Relaxed structures: Rb2PdH6

In Rb2PdH6, one Rb atom in 8 was replaced by Sr, Cs or Ba. All runs used one cell of 36 atoms, in which the atoms and the lattice relaxed.

Rb2PdH6 (Fm-3m), relaxed in r2SCAN+rVV10:
{"group": "Fm-3m", "cell": {"a": 8.433}, "sites": [["H", "24e", 0, 0, 0.1933], ["Pd", "4a", 0, 0, 0], ["Rb", "8c", 0.25, 0.25, 0.25]]}

Sr substituting for Rb in Rb2PdH6 (Fm-3m), 1 in 8, spin-polarized, relaxed in r2SCAN:
{"group": "P-43m", "cell": {"a": 8.353}, "sites": [["H", "12i", 0.0374, 0.2339, 0.7661], ["H", "12i", 0.2393, 0.2393, 0.5694], ["Pd", "4e", 0.235, 0.235, 0.765], ["Rb", "1b", 0.5, 0.5, 0.5], ["Rb", "3c", 0, 0.5, 0.5], ["Rb", "3d", 0, 0, 0.5], ["Sr", "1a", 0, 0, 0]]}

Sr substituting for Rb in Rb2PdH6 (Fm-3m), 1 in 8, spin-polarized, relaxed in PBEsol:
{"group": "P-43m", "cell": {"a": 8.271}, "sites": [["H", "12i", 0.0349, 0.2338, 0.7662], ["H", "12i", 0.2394, 0.2394, 0.5674], ["Pd", "4e", 0.2347, 0.2347, 0.7653], ["Rb", "1b", 0.5, 0.5, 0.5], ["Rb", "3c", 0, 0.5, 0.5], ["Rb", "3d", 0, 0, 0.5], ["Sr", "1a", 0, 0, 0]]}

Sr substituting for Rb in Rb2PdH6 (Fm-3m), 1 in 8, spin-polarized, relaxed in r2SCAN+rVV10:
{"group": "P-43m", "cell": {"a": 8.27}, "sites": [["H", "12i", 0.036, 0.2347, 0.7653], ["H", "12i", 0.2402, 0.2402, 0.5666], ["Pd", "4e", 0.2358, 0.2358, 0.7642], ["Rb", "1b", 0.5, 0.5, 0.5], ["Rb", "3c", 0, 0.5, 0.5], ["Rb", "3d", 0, 0, 0.5], ["Sr", "1a", 0, 0, 0]]}

Cs substituting for Rb in Rb2PdH6 (Fm-3m), 1 in 8, relaxed in r2SCAN:
{"group": "P-43m", "cell": {"a": 8.593}, "sites": [["Cs", "1a", 0, 0, 0], ["H", "12i", 0.0644, 0.2549, 0.7451], ["H", "12i", 0.2538, 0.2538, 0.5564], ["Pd", "4e", 0.2542, 0.2542, 0.7458], ["Rb", "1b", 0.5, 0.5, 0.5], ["Rb", "3c", 0, 0.5, 0.5], ["Rb", "3d", 0, 0, 0.5]]}

Cs substituting for Rb in Rb2PdH6 (Fm-3m), 1 in 8, relaxed in PBEsol:
{"group": "P-43m", "cell": {"a": 8.51}, "sites": [["Cs", "1a", 0, 0, 0], ["H", "12i", 0.062, 0.2544, 0.7456], ["H", "12i", 0.2535, 0.2535, 0.5547], ["Pd", "4e", 0.2538, 0.2538, 0.7462], ["Rb", "1b", 0.5, 0.5, 0.5], ["Rb", "3c", 0, 0.5, 0.5], ["Rb", "3d", 0, 0, 0.5]]}

Cs substituting for Rb in Rb2PdH6 (Fm-3m), 1 in 8, relaxed in r2SCAN+rVV10:
{"group": "P-43m", "cell": {"a": 8.497}, "sites": [["Cs", "1a", 0, 0, 0], ["H", "12i", 0.0622, 0.255, 0.745], ["H", "12i", 0.2537, 0.2537, 0.5541], ["Pd", "4e", 0.2542, 0.2542, 0.7458], ["Rb", "1b", 0.5, 0.5, 0.5], ["Rb", "3c", 0, 0.5, 0.5], ["Rb", "3d", 0, 0, 0.5]]}

Ba substituting for Rb in Rb2PdH6 (Fm-3m), 1 in 8, spin-polarized, relaxed in r2SCAN:
{"group": "P-43m", "cell": {"a": 8.425}, "sites": [["Ba", "1a", 0, 0, 0], ["H", "12i", 0.0448, 0.241, 0.759], ["H", "12i", 0.2441, 0.2441, 0.5653], ["Pd", "4e", 0.241, 0.241, 0.759], ["Rb", "1b", 0.5, 0.5, 0.5], ["Rb", "3c", 0, 0.5, 0.5], ["Rb", "3d", 0, 0, 0.5]]}

Ba substituting for Rb in Rb2PdH6 (Fm-3m), 1 in 8, spin-polarized, relaxed in PBEsol:
{"group": "P-43m", "cell": {"a": 8.338}, "sites": [["Ba", "1a", 0, 0, 0], ["H", "12i", 0.0422, 0.2407, 0.7593], ["H", "12i", 0.244, 0.244, 0.5635], ["Pd", "4e", 0.2405, 0.2405, 0.7595], ["Rb", "1b", 0.5, 0.5, 0.5], ["Rb", "3c", 0, 0.5, 0.5], ["Rb", "3d", 0, 0, 0.5]]}

Ba substituting for Rb in Rb2PdH6 (Fm-3m), 1 in 8, spin-polarized, relaxed in r2SCAN+rVV10:
{"group": "P-43m", "cell": {"a": 8.339}, "sites": [["Ba", "1a", 0, 0, 0], ["H", "12i", 0.0434, 0.2419, 0.7581], ["H", "12i", 0.2449, 0.2449, 0.5625], ["Pd", "4e", 0.2417, 0.2417, 0.7583], ["Rb", "1b", 0.5, 0.5, 0.5], ["Rb", "3c", 0, 0.5, 0.5], ["Rb", "3d", 0, 0, 0.5]]}
